Relaxed structures from a DFT study of the aqueous equilibrium [Cu(C2H4NO2)(H2O)] + C2H4NO2⁻ ⇌ [Cu(C2H4NO2)2]⁻ + H2O; ligand, in any protonation state: glycinate

They can include metastable forms and fragments. Learned potentials proposed many of the starting structures.

A dissolved species (4 C, 1 Cu, 8 H, 2 N and 4 O atoms, charge -1, singlet), relaxed in B3LYP-D4 in a continuum of water:
19
pbc="F F F"
Cu 0.754 -0.46 0.271
N -0.02 -1.117 1.967
C -1.319 -0.476 2.25
C -1.36 1.013 1.869
O -0.449 1.465 1.121
O -2.335 1.674 2.316
H 0.639 -0.904 2.72
H -0.131 -2.133 1.98
H -1.604 -0.58 3.309
H -2.094 -0.98 1.651
N 1.838 0.003 -1.315
C 1.021 0.66 -2.352
C -0.384 0.053 -2.499
O -0.801 -0.717 -1.59
O -1.035 0.4 -3.52
H 2.637 0.598 -1.082
H 2.24 -0.86 -1.69
H 1.518 0.645 -3.335
H 0.884 1.717 -2.072

A dissolved species (4 C, 1 Cu, 8 H, 2 N and 4 O atoms, charge -1, singlet), relaxed in B3LYP-D4 in a continuum of water:
19
pbc="F F F"
Cu 0.221 -0.599 -0.302
N -0.963 -1.843 0.683
C -0.969 -1.585 2.135
C -0.845 -0.095 2.492
O -0.434 0.701 1.602
O -1.134 0.221 3.677
H -1.905 -1.703 0.307
H -0.744 -2.827 0.513
H -1.871 -1.993 2.619
H -0.099 -2.09 2.584
N 1.648 0.3 -1.338
C 1.248 1.662 -1.74
C -0.225 1.761 -2.167
O -0.564 2.825 -2.751
O -0.995 0.802 -1.885
H 2.534 0.341 -0.829
H 1.839 -0.261 -2.173
H 1.376 2.332 -0.875
H 1.88 2.052 -2.553

A dissolved species (4 C, 1 Cu, 8 H, 2 N and 4 O atoms, charge -1, singlet), relaxed in B3LYP-D4 in a continuum of water:
19
pbc="F F F"
Cu -0.271 -0.053 0.628
N -0.433 -2.026 0.53
C 0.683 -2.624 -0.225
C 2.034 -1.942 0.045
O 2.032 -0.816 0.616
O 3.058 -2.555 -0.359
H -1.321 -2.325 0.12
H -0.437 -2.392 1.485
H 0.478 -2.51 -1.301
H 0.784 -3.703 -0.024
N -0.436 1.882 1.024
C -1.046 2.635 -0.088
C -0.667 2.093 -1.475
O -0.176 0.932 -1.55
O -0.91 2.848 -2.454
H -0.95 2.072 1.887
H 0.513 2.227 1.19
H -2.141 2.551 -0.006
H -0.795 3.706 -0.042

A dissolved species (4 C, 1 Cu, 8 H, 2 N and 4 O atoms, charge -1, singlet), relaxed in B3LYP-D4 in a continuum of water:
19
pbc="F F F"
Cu 1.025 0.158 0.149
N 0.916 1.386 1.68
C -0.484 1.637 2.076
C -1.395 0.413 1.892
O -2.519 0.463 2.454
O -0.976 -0.538 1.172
H 1.419 0.946 2.456
H 1.392 2.276 1.515
H -0.557 1.986 3.118
H -0.891 2.434 1.434
N 1.386 -0.919 -1.437
C 0.235 -1.711 -1.917
C -0.982 -0.857 -2.297
O -0.853 0.394 -2.343
O -2.036 -1.499 -2.564
H 1.7 -0.294 -2.185
H 2.172 -1.552 -1.264
H 0.51 -2.304 -2.807
H -0.062 -2.42 -1.131

A dissolved species with 12 outer waters (4 C, 1 Cu, 32 H, 2 N and 16 O atoms, charge -1, singlet), relaxed in B3LYP-D4 in a continuum of water:
55
pbc="F F F"
Cu 1.062 -2.248 -0.155
N -0.125 -3.242 1.047
C -1.498 -2.7 1.008
C -1.55 -1.172 0.983
O -0.46 -0.532 1.097
O -2.681 -0.648 0.839
H 0.248 -3.177 1.998
H -0.156 -4.242 0.834
H -2.097 -3.046 1.866
H -1.995 -3.062 0.097
N 2.336 -1.232 -1.238
C 1.68 -0.16 -2.008
C 0.282 -0.505 -2.523
O -0.267 -1.575 -2.118
O -0.245 0.33 -3.3
H 3.032 -0.801 -0.616
H 2.842 -1.858 -1.866
H 2.294 0.163 -2.863
H 1.557 0.714 -1.353
O 2.355 2.817 0.03
H 2.513 3.457 0.761
H 1.401 2.593 0.115
O 3.613 0.486 0.909
H 2.978 0.106 1.554
H 3.177 1.313 0.593
O 2.555 4.522 2.249
H 1.723 4.113 2.61
H 3.258 4.235 2.85
O -0.274 2.097 0.571
H -0.31 1.125 0.773
H -1.197 2.279 0.275
O -4.017 2.084 -2.487
H -4.975 1.938 -2.499
H -3.635 1.335 -3.018
O -2.979 2.001 0.086
H -2.895 1.052 0.347
H -3.352 1.996 -0.826
O -2.874 0.082 -3.911
H -1.903 0.184 -3.725
H -3.078 -0.778 -3.483
O 0.234 3.318 3.01
H 0.008 2.878 2.154
H 0.493 2.58 3.611
O -2.854 -2.312 -2.462
H -2.837 -3.119 -2.997
H -1.901 -2.063 -2.345
O 0.451 -4.113 -2.99
H 0.258 -3.207 -2.663
H 1.174 -4.423 -2.424
O 1.693 -0.59 2.7
H 0.888 -0.679 2.128
H 1.904 -1.489 2.992
O 1.019 1.211 4.653
H 1.829 1.439 5.134
H 1.298 0.528 3.994

A dissolved species with 12 outer waters (4 C, 1 Cu, 32 H, 2 N and 16 O atoms, charge -1, singlet), relaxed in B3LYP-D4 in a continuum of water:
55
pbc="F F F"
Cu 1.852 -0.511 0.812
N 1.864 1.04 2.025
C 0.507 1.535 2.323
C -0.577 0.457 2.265
O -1.715 0.767 2.719
O -0.291 -0.653 1.744
H 2.336 0.774 2.892
H 2.41 1.809 1.616
H 0.46 2.031 3.304
H 0.232 2.285 1.568
N 1.958 -1.966 -0.497
C 0.845 -1.928 -1.464
C 0.438 -0.527 -1.904
O 1.253 0.427 -1.774
O -0.724 -0.401 -2.392
H 2.859 -1.962 -0.989
H 1.896 -2.863 -0.003
H 1.086 -2.496 -2.379
H -0.031 -2.406 -1.012
O -4.67 -0.421 -0.298
H -4.384 -0.592 0.637
H -5.561 -0.798 -0.359
O -2.733 -2.071 -1.456
H -2.03 -1.489 -1.829
H -3.435 -1.461 -1.133
O -2.428 3.342 3.266
H -2.328 3.463 4.222
H -2.132 2.412 3.098
O -3.71 -1.021 2.197
H -3.203 -1.808 1.914
H -3 -0.359 2.406
O 0.566 -4.376 0.847
H 0.762 -4.637 1.759
H -0.273 -3.857 0.911
O -1.731 -2.81 1.029
H -1.236 -1.995 1.3
H -2.064 -2.605 0.121
O -1.191 1.744 -4.06
H -1.685 2.381 -3.523
H -1.006 0.999 -3.438
O 0.544 2.916 -1.096
H 0.783 2.019 -1.453
H 0.47 3.489 -1.875
O 3.946 0.792 -1.627
H 4.164 0.957 -0.697
H 2.971 0.624 -1.626
O 4.611 -1.842 -2.111
H 5.36 -2.091 -1.55
H 4.48 -0.878 -1.946
O 2.811 3.421 0.419
H 2.01 3.288 -0.142
H 3.549 3.165 -0.154
O -1.979 1.62 -0.669
H -1.714 0.866 -1.227
H -1.194 2.202 -0.709
